Relaxed surfaces of ZrPb6O8 (P21/c)

Miller indices refer to the conventional cell with roughly a = 38.8 Å, b = 5.5 Å, c = 5.5 Å, beta = 92.6°. A slab's termination, or an adsorbate's site, needn't be the most stable one. Unless it was free, the lattice is the bulk crystal's, which may come from another functional.

A (100) slab (32 O, 24 Pb and 4 Zr atoms), relaxed in r2SCAN with the first 40 atoms held:
60
Lattice="5.5369 0 0 0 5.5521 0 0 0 50.2429" pbc="T T F"
Zr 3.017 0.25 12.371
Zr 5.288 3.026 12.371
O 3.686 2.152 13.283
O 4.62 4.928 13.283
O 2.059 0.264 14.243
O 0.71 3.04 14.243
Pb 2.568 2.247 15.123
Pb 0.201 5.023 15.123
Pb 5.536 2.391 18.39
Pb 2.769 5.167 18.39
O 1.384 1.004 19.606
O 4.153 1.004 19.602
O 1.384 3.78 19.606
O 4.152 3.78 19.602
Pb 2.768 2.392 20.818
Pb 0 5.168 20.818
Pb 0 2.391 23.871
Pb 2.768 5.167 23.871
O 1.384 1.003 25.085
O 4.153 1.003 25.084
O 1.384 3.779 25.085
O 4.153 3.779 25.084
Pb 2.769 2.391 26.298
Pb 0 5.167 26.298
Pb 0 2.391 29.353
Pb 2.768 5.167 29.353
O 1.384 1.003 30.567
O 4.153 1.003 30.566
O 1.384 3.779 30.567
O 4.153 3.779 30.566
Pb 2.769 2.391 31.78
Pb 0 5.167 31.78
Pb 0 2.392 34.835
Pb 2.768 5.168 34.835
O 1.384 1.004 36.048
O 4.153 1.004 36.048
O 1.384 3.78 36.048
O 4.153 3.78 36.048
Pb 2.769 2.392 37.261
Pb 0 5.168 37.261
Pb 2.971 0.938 7.504
Pb 5.334 3.714 7.504
O 4.833 0.151 8.378
O 3.472 2.927 8.378
O 1.856 1.032 9.342
O 0.912 3.808 9.342
Zr 0.249 0.162 10.252
Zr 2.519 2.938 10.252
O 4.23 1.447 10.986
O 4.075 4.223 10.986
O 1.31 1.742 11.637
O 1.459 4.518 11.637
Pb 0.001 2.393 40.312
Pb 2.767 5.169 40.312
O 1.384 1.005 41.529
O 4.153 1.004 41.525
O 1.384 3.781 41.529
O 4.153 3.78 41.525
Pb 2.77 2.393 42.742
Pb 5.536 5.169 42.742

A (41-1) slab (96 O, 72 Pb and 12 Zr atoms), relaxed in r2SCAN with the first 84 atoms held:
180
Lattice="7.8411 0 0 -0.7938 41.2734 0 0 0 28.3911" pbc="T T F"
Pb 4.252 5.183 11.558
O 2.546 15.874 11.595
O 6.467 15.875 11.595
Pb 2.562 32.201 11.603
Pb 6.483 32.201 11.603
O 0.581 10.054 11.738
O 4.502 10.058 11.737
Pb 2.552 20.562 11.889
Pb 6.472 20.562 11.888
O -0.53 40.468 12.102
Pb 2.54 8.923 12.174
Pb 6.461 8.922 12.173
O 7.599 3.626 12.631
Pb 0.608 35.172 12.56
Pb 4.529 35.171 12.559
Pb 0.597 23.532 12.845
Pb 4.517 23.532 12.844
O 2.567 34.037 12.996
O 6.488 34.041 12.994
Pb 0.586 11.894 13.13
Pb 4.507 11.894 13.13
O 0.602 28.219 13.138
O 4.523 28.22 13.138
Pb 2.817 38.911 13.175
O 3.005 2.123 13.312
O 2.557 22.4 13.281
O 6.478 22.4 13.281
O 2.095 40.936 13.315
O 6.716 1.441 13.35
O 0.591 16.58 13.424
O 4.512 16.579 13.424
Pb 6.454 39.013 13.44
Zr 1.138 0.699 13.469
O 3.501 5.038 13.625
O 2.546 10.759 13.568
O 6.467 10.763 13.566
Pb 2.563 27.087 13.575
Pb 6.483 27.087 13.575
Zr 4.708 0.826 13.798
O 4.58 40.105 13.829
Pb 2.551 15.448 13.86
Pb 6.472 15.448 13.86
Pb 0.608 30.057 14.531
Pb 4.528 30.057 14.531
Zr 7.086 3.405 14.593
O 6.42 5.399 14.562
Pb 0.596 18.417 14.816
Pb 4.517 18.417 14.816
O 0.613 34.746 14.823
O 4.533 34.742 14.825
O -0.342 40.467 14.766
Zr 2.815 3.532 14.922
O 5.078 2.79 15.041
Pb 4.546 6.492 14.951
O 2.568 28.924 14.967
O 6.488 28.925 14.967
O 0.947 2.108 15.08
O 1.064 4.569 15.077
O 0.602 23.105 15.11
O 4.523 23.105 15.11
Pb 0.342 6.594 15.216
O 2.557 17.285 15.253
O 6.477 17.285 15.253
Pb 2.573 33.611 15.261
Pb 6.493 33.611 15.261
O 0.592 11.468 15.395
O 4.512 11.464 15.397
Pb 2.562 21.973 15.547
Pb 6.483 21.973 15.547
O 4.195 0.605 15.76
Pb 2.551 10.333 15.831
Pb 6.471 10.333 15.832
Pb 0.619 36.582 16.217
Pb 4.539 36.582 16.218
O 3.689 5.036 16.289
Pb 0.607 24.942 16.503
Pb 4.528 24.942 16.503
O 6.498 35.447 16.654
O 2.578 35.451 16.653
Pb 0.597 13.304 16.788
Pb 4.517 13.304 16.788
O 0.613 29.63 16.796
O 4.534 29.63 16.796
Pb 6.749 40.321 16.833
Pb 0.586 15.236 7.472
Pb 4.507 15.236 7.472
O 2.547 14.2 7.922
O 6.467 14.2 7.923
O 3.593 39.889 8.448
Pb 0.605 33.468 8.887
Pb 4.524 33.466 8.887
Pb 0.593 21.761 9.152
Pb 4.514 21.761 9.152
O 2.563 32.437 9.334
O 6.489 32.439 9.336
Pb 2.839 38.087 9.278
Pb 0.582 10.274 9.505
Pb 4.502 10.274 9.504
O 2.554 20.727 9.606
O 6.474 20.727 9.606
O 0.586 15.161 9.692
O 4.507 15.161 9.692
O 6.196 39.518 9.727
O 2.658 0.554 9.828
O 6.92 0.716 9.824
Pb 7.067 37.659 9.795
O 2.542 9.24 9.93
O 6.463 9.241 9.934
O 0.898 38.976 9.877
O 7.319 3.619 9.979
Zr 4.443 40.634 10.03
Pb 2.547 13.988 10.173
Pb 6.467 13.988 10.173
Zr 0.03 40.986 10.253
O 2.487 3.973 10.803
Pb 0.602 28.454 10.917
Pb 4.523 28.455 10.917
Pb 0.554 5.065 11.082
O 0.605 33.37 11.106
O 4.525 33.356 11.107
O 3.758 39.025 11.131
Zr 3.07 2.049 11.151
Pb 0.587 17.012 11.154
Pb 4.507 17.012 11.154
Zr 6.715 2.274 11.259
O 2.563 27.397 11.311
O 6.483 27.396 11.311
O 4.877 3.166 11.396
O 0.594 21.721 11.37
O 4.514 21.721 11.37
O 4.785 0.738 11.536
O 1.045 1.473 11.546
O 2.908 2.759 16.845
O 7.009 3.494 16.855
O 6.917 1.065 16.995
O 2.565 23.784 17.021
O 6.486 23.784 17.021
Zr 5.079 1.957 17.132
O 0.596 18.108 17.08
O 4.517 18.108 17.08
Zr 0.882 2.182 17.24
Pb 2.572 28.493 17.237
Pb 6.493 28.493 17.237
O 7.242 6.479 17.26
O 2.554 12.135 17.285
O 6.475 12.148 17.284
Pb 2.605 40.44 17.309
Pb 2.557 17.05 17.474
Pb 6.477 17.05 17.475
O 1.466 0.258 17.588
Zr 3.129 4.519 18.138
Pb 0.612 31.517 18.218
Pb 4.533 31.517 18.218
O 4.475 0.612 18.412
Zr 6.557 4.871 18.361
O 2.261 6.529 18.514
O 0.617 36.265 18.461
O 4.537 36.263 18.457
O 4.874 3.516 18.567
O 1.294 3.678 18.563
Pb 3.933 7.846 18.596
O 4.804 5.987 18.664
O 2.573 30.344 18.699
O 6.493 30.344 18.699
O 0.605 24.778 18.785
O 4.526 24.778 18.785
Pb 2.577 35.231 18.886
Pb 6.498 35.23 18.887
Pb 0.32 7.418 19.113
O 0.596 13.067 19.057
O 4.511 13.066 19.055
Pb 2.566 23.743 19.239
Pb 6.486 23.743 19.239
Pb 2.554 12.036 19.504
Pb 6.476 12.039 19.504
O 7.407 5.615 19.943
O 0.612 31.305 20.469
O 4.533 31.305 20.468
Pb 2.573 30.269 20.919
Pb 6.493 30.269 20.919

A (100) slab (32 O, 24 Pb and 4 Zr atoms), relaxed in r2SCAN with the first 44 atoms held:
60
Lattice="5.5369 0 0 0 5.5521 0 0 0 50.4554" pbc="T T F"
Pb 2.768 0.797 12.982
Pb 0 3.573 12.982
O 1.384 2.185 14.195
O 4.153 2.185 14.195
O 1.384 4.961 14.195
O 4.153 4.961 14.195
Pb 0 0.797 15.408
Pb 2.769 3.573 15.408
Pb 2.769 0.797 18.462
Pb 0 3.573 18.462
O 1.384 2.185 19.678
O 4.153 2.185 19.674
O 1.384 4.961 19.678
O 4.152 4.961 19.674
Pb 0.001 0.798 20.89
Pb 2.768 3.574 20.89
Pb 2.969 0.942 24.157
Pb 5.336 3.718 24.157
O 4.827 0.148 25.037
O 3.478 2.924 25.037
O 1.851 1.037 25.996
O 0.917 3.813 25.996
Zr 0.249 0.162 26.908
Zr 2.52 2.939 26.908
O 4.228 1.446 27.643
O 4.077 4.222 27.643
O 1.309 1.742 28.294
O 1.46 4.518 28.294
Zr 3.017 0.25 29.029
Zr 5.288 3.026 29.029
O 3.686 2.152 29.941
O 4.62 4.928 29.941
O 2.059 0.264 30.9
O 0.71 3.04 30.9
Pb 2.568 2.247 31.78
Pb 0.201 5.023 31.78
Pb 5.536 2.391 35.047
Pb 2.769 5.167 35.047
O 1.384 1.004 36.263
O 4.153 1.004 36.259
O 1.384 3.78 36.263
O 4.152 3.78 36.259
Pb 2.768 2.392 37.475
Pb 0 5.168 37.475
Pb 2.768 0.796 7.5
Pb 0 3.572 7.5
O 1.384 2.184 8.716
O 4.153 2.184 8.715
O 1.384 4.96 8.716
O 4.153 4.96 8.715
Pb 0 0.796 9.93
Pb 2.769 3.572 9.93
Pb 0 2.387 40.522
Pb 2.768 5.163 40.522
O 1.384 0.998 41.737
O 4.153 0.998 41.736
O 1.384 3.774 41.737
O 4.153 3.774 41.736
Pb 2.769 2.386 42.952
Pb 0 5.163 42.952

A (011) slab (96 O, 72 Pb and 12 Zr atoms), relaxed in r2SCAN with the first 88 atoms held:
180
Lattice="7.8411 0 0 -0.8368 38.5193 0 0 0 28.9306" pbc="T T F"
O 5.078 0.175 11.584
Pb 2.541 23.378 11.618
Pb 6.461 23.378 11.618
O 0.581 24.591 11.644
O 4.501 24.592 11.644
Pb 2.54 28.857 11.737
Pb 6.461 28.857 11.736
Zr 2.815 0.907 11.755
O 0.58 30.069 11.762
O 4.501 30.073 11.763
Pb 6.706 34.552 11.82
O 6.42 2.771 12.132
Pb 2.502 34.546 12.104
O 1.064 1.807 12.293
O 5.983 36.372 12.718
Pb 4.546 3.634 12.907
O 0.628 35.409 12.879
Pb 0.342 3.627 13.191
O 2.546 8.106 13.248
O 6.467 8.111 13.249
Pb 0.586 9.322 13.275
Pb 4.507 9.322 13.274
Zr 4.233 37.273 13.256
O 2.546 13.588 13.366
O 6.467 13.589 13.366
Pb 0.586 14.801 13.393
Pb 4.506 14.801 13.393
O 1.97 38.004 13.427
O 2.546 19.068 13.485
O 6.467 19.069 13.485
Pb 0.586 20.282 13.512
Pb 4.506 20.282 13.512
O 3.689 1.779 13.591
O 2.546 24.548 13.604
O 6.467 24.549 13.604
Pb 0.586 25.762 13.63
Pb 4.506 25.762 13.631
Zr -0.039 37.265 13.608
O 6.937 0.131 13.65
O 2.546 30.026 13.723
O 6.466 30.031 13.723
Pb 4.507 31.242 13.749
Pb 0.586 31.242 13.75
O 3.546 35.387 13.883
O 7.433 2.707 15.047
Pb 2.551 6.852 15.18
Pb 6.471 6.852 15.181
O 0.592 8.068 15.208
O 4.512 8.064 15.208
Zr 3.177 0.829 15.323
Pb 2.551 12.333 15.3
Pb 6.472 12.333 15.3
O 0.591 13.546 15.326
O 4.512 13.545 15.326
O -0.552 36.316 15.339
O 4.042 37.964 15.28
Pb 2.552 17.813 15.419
Pb 6.472 17.813 15.419
O 0.591 19.026 15.445
O 4.512 19.026 15.445
O 1.168 0.09 15.503
Pb 2.552 23.293 15.538
Pb 6.472 23.293 15.538
O 0.591 24.507 15.564
O 4.512 24.506 15.564
Zr 6.746 0.822 15.675
Pb 2.551 28.772 15.656
Pb 6.472 28.772 15.656
O 0.591 29.988 15.682
O 4.512 29.984 15.682
Pb 2.796 34.467 15.74
Pb 6.433 34.461 16.024
O 2.51 2.686 16.052
O 4.995 1.722 16.212
O 2.073 36.287 16.638
Pb 0.636 3.549 16.826
O 4.559 35.324 16.798
Pb 4.273 3.543 17.11
O 2.557 8.026 17.168
O 6.478 8.022 17.168
Pb 0.597 9.237 17.194
Pb 4.517 9.237 17.194
Zr 0.323 37.188 17.175
O 2.557 13.504 17.286
O 6.477 13.503 17.286
Pb 0.596 14.716 17.313
Pb 4.517 14.716 17.312
O 5.901 37.919 17.347
O 0.117 36.766 7.702
Pb 1.979 35.315 7.772
Pb 6.052 35.392 7.788
O 3.998 36.371 8.164
O 2.548 8.269 9.219
O 6.469 8.268 9.218
Pb 0.589 9.397 9.279
Pb 4.507 9.396 9.277
O 2.547 13.636 9.344
O 6.467 13.636 9.344
Pb 0.586 14.773 9.377
Pb 4.507 14.774 9.377
O 2.547 19.115 9.465
O 6.467 19.115 9.465
Pb 0.586 20.255 9.5
Pb 4.507 20.255 9.5
O 2.541 24.525 9.654
O 6.462 24.525 9.654
Pb 0.581 25.652 9.677
Pb 4.502 25.652 9.676
Zr 0.233 37.147 9.706
O 2.545 30.039 9.774
O 6.458 30.04 9.776
Pb 0.582 31.15 9.821
Pb 4.5 31.154 9.825
O 6.024 38.508 9.766
O 1.338 35.472 9.859
O 6.365 35.823 9.912
Zr 4.134 37.467 9.901
O 2.168 38.234 9.888
Pb 2.549 7.012 11.091
Pb 6.468 7.022 11.093
O 3.505 2.649 11.213
O 0.586 8.284 11.215
O 4.51 8.283 11.214
Pb 2.547 12.459 11.271
Pb 6.467 12.459 11.271
O 0.586 13.712 11.341
O 4.507 13.713 11.341
Pb 2.547 17.941 11.394
Pb 6.467 17.941 11.394
O 3.685 36.247 11.388
O 0.586 19.189 11.46
O 4.507 19.189 11.46
Zr 7.067 0.899 11.623
O 0.047 38.021 11.569
Zr 3.911 37.195 17.307
O 3.091 0.073 17.362
O 7.294 1.848 17.542
O 2.551 18.906 17.47
O 6.472 18.905 17.47
Pb 0.591 20.154 17.537
Pb 4.512 20.154 17.537
O 2.551 24.383 17.589
O 6.472 24.382 17.589
Pb 0.591 25.635 17.66
Pb 4.512 25.635 17.66
O 2.551 29.811 17.716
O 6.469 29.811 17.716
O -0.368 35.446 17.717
Pb 0.588 31.083 17.839
Pb 4.511 31.073 17.838
Zr 6.844 0.628 19.029
O 4.614 2.272 19.019
O 0.132 38.38 19.042
O 1.799 2.622 19.072
Pb 2.555 6.944 19.11
Pb 6.479 6.94 19.106
Zr 2.905 0.948 19.225
O 0.593 8.056 19.157
O 4.521 8.055 19.154
O 4.118 38.106 19.164
Pb 2.556 12.442 19.254
Pb 6.477 12.442 19.254
O 0.596 13.57 19.276
O 4.517 13.57 19.276
Pb 2.551 17.84 19.431
Pb 6.472 17.84 19.431
O 0.591 18.98 19.466
O 4.512 18.98 19.466
Pb 2.551 23.321 19.553
Pb 6.472 23.321 19.553
O 0.591 24.459 19.587
O 4.512 24.459 19.587
Pb 2.549 28.697 19.652
Pb 6.471 28.698 19.654
O 0.59 29.825 19.712
O 4.51 29.827 19.713
O 6.981 1.723 20.767
Pb 4.926 2.703 21.142
O 3.021 1.329 21.228
Pb 1.158 2.78 21.159

A (710) slab (96 O, 72 Pb and 12 Zr atoms), relaxed in r2SCAN with the first 62 atoms held:
180
Lattice="5.5521 0 0 -1.1818 54.6376 0 0 0 28.7192" pbc="T T F"
O 0.148 21.653 11.78
O 3.04 28.706 13.037
O 4.222 24.022 13.1
Pb 0.798 14.298 13.241
O 1.446 23.915 13.207
Pb 0.797 6.507 13.255
Zr 0.25 25.75 13.336
Pb -0.529 29.687 13.302
Pb -0.384 37.771 13.298
Pb -0.385 45.562 13.283
Pb -0.385 53.353 13.269
O 2.185 4.67 13.37
O 4.961 4.67 13.37
O 2.185 12.463 13.357
O 4.961 12.462 13.357
O 1.004 35.936 13.414
O 3.78 35.935 13.414
O 1.003 43.725 13.398
O 3.779 43.725 13.398
O 1.003 51.516 13.384
O 3.779 51.516 13.384
Pb 0.797 2.833 13.485
Pb 0.797 10.623 13.47
Pb -0.385 34.096 13.527
Pb -0.385 41.888 13.513
Pb -0.385 49.679 13.499
O 3.813 21.175 13.607
Pb 0.942 18.423 13.749
Zr 0.162 22.292 13.783
O 0.264 27.749 13.988
O 1.037 20.512 14.265
O 2.152 25.919 14.454
O 2.924 18.682 14.731
Zr 3.026 24.139 14.936
Pb 2.247 28.008 14.97
O 4.928 25.256 15.112
Pb 3.573 4.543 15.206
Pb 3.574 12.335 15.192
Pb 2.392 35.808 15.249
Pb 2.391 43.598 15.235
Pb 2.391 51.389 15.22
O 2.185 2.706 15.321
O 4.961 2.706 15.321
O 2.185 10.495 15.305
O 4.961 10.496 15.305
O 1.003 41.761 15.349
O 3.779 41.761 15.349
O 1.003 49.552 15.335
O 3.779 49.552 15.335
Pb 3.573 0.869 15.436
Pb 3.573 8.66 15.421
Pb 3.718 16.744 15.417
Zr 2.939 20.681 15.384
O 1.004 33.968 15.363
O 3.78 33.969 15.362
O 1.742 22.516 15.513
Pb 2.391 32.133 15.478
Pb 2.391 39.924 15.464
Pb 2.391 47.715 15.45
O 4.518 22.409 15.619
O 0.148 17.725 15.682
O 3.04 24.778 16.94
Pb 3.321 8.956 7.649
Pb 3.402 16.734 7.609
Pb 3.296 1.17 7.686
O 2.194 10.741 7.816
O 2.292 18.519 7.837
Pb 3.423 26.103 7.751
O 2.199 2.973 7.861
O -0.003 25.596 7.95
O 0.6 30.73 8.428
O 4.909 8.899 9.346
O 4.972 16.641 9.323
O 4.267 27.765 9.281
Pb 2.448 31.378 9.283
O 4.896 1.11 9.355
Pb 0.925 2.806 9.544
Pb 0.951 10.591 9.519
Pb 0.741 14.63 9.52
O 2.197 16.342 9.519
Pb 1.034 18.322 9.525
O 1.493 27.489 9.534
O 2.109 0.859 9.628
Pb 0.718 6.882 9.553
O 2.132 8.631 9.588
Zr 0.296 29.11 9.565
Pb -0.661 38.136 9.634
Pb -0.653 45.969 9.617
Pb -0.462 53.728 9.577
O 3.598 25.089 9.725
Pb 0.99 22.147 9.804
O 3.825 39.958 9.791
O 3.795 47.774 9.783
Zr 0.127 25.882 9.867
O 0.957 24.189 10.459
O 2.05 29.746 10.593
O 2.931 22.462 10.855
Zr 3.048 27.843 11.098
O 4.781 29.384 11.188
Pb 3.575 0.75 11.346
Pb 3.58 8.552 11.316
Pb 3.61 16.32 11.277
O 0.942 38.069 11.303
O 0.943 45.891 11.304
O 2.155 6.658 11.433
O 4.939 6.743 11.386
O 2.157 14.428 11.42
O 4.947 14.5 11.36
O 0.984 53.501 11.445
O 3.762 53.59 11.392
Pb 3.554 4.854 11.517
Pb 3.554 12.642 11.494
Pb 3.779 20.575 11.546
Zr 2.881 24.441 11.509
Pb 2.519 39.811 11.453
Pb 2.319 43.894 11.542
Pb 2.525 47.61 11.468
Pb 2.373 51.678 11.532
Pb 2.318 36.095 11.572
O 3.697 37.87 11.57
O 3.709 45.67 11.552
O 4.531 26.367 11.738
O 1.77 26.274 11.756
O 4.21 20.064 16.981
O 1.418 20.156 16.963
O 5.045 8.56 17.148
Pb 0.87 10.336 17.146
O 5.032 0.761 17.165
Pb 0.872 2.534 17.181
Zr 0.307 21.989 17.21
Pb 4.962 25.855 17.173
Pb -0.365 33.79 17.226
Pb -0.366 41.595 17.203
O 3.849 47.607 17.181
Pb -0.313 49.384 17.193
Pb -0.516 53.458 17.245
Pb 0.672 6.62 17.263
O 1.034 32.005 17.302
O 3.795 39.69 17.335
O 1.023 39.775 17.28
Pb -0.518 45.668 17.262
O 2.245 0.543 17.416
O 2.248 8.361 17.417
Pb -0.417 30.111 17.44
O 3.796 31.931 17.358
Pb -0.393 37.885 17.39
O 1.064 47.384 17.426
O 3.96 17.046 17.531
Zr 0.14 18.588 17.621
O 0.258 23.968 17.865
O 1.139 16.685 18.126
O 2.231 22.241 18.26
O 4.917 6.469 18.924
Zr 3.062 20.548 18.853
Pb 2.199 24.283 18.916
O 3.768 45.504 18.95
O 3.757 53.285 18.922
O -0.41 21.342 18.994
Pb 3.843 0.455 19.101
Pb 3.852 8.291 19.085
O 1.067 37.791 19.109
Pb 2.66 47.305 19.116
Zr 2.892 17.321 19.154
O 1.696 18.941 19.185
Pb 2.164 28.107 19.189
O 1 30.086 19.196
Pb 2.452 31.799 19.199
Pb 2.249 35.836 19.199
Pb 2.466 39.55 19.155
Pb 0.74 15.052 19.436
O 4.474 18.666 19.438
O 3.777 29.788 19.395
O 3.836 37.54 19.373
O 2.588 15.7 20.291
O 3.192 20.835 20.769
O 0.907 27.907 20.877
O 0.987 35.69 20.891
Pb -0.235 20.327 20.969
Pb -0.204 29.691 21.107
Pb -0.12 37.486 21.052
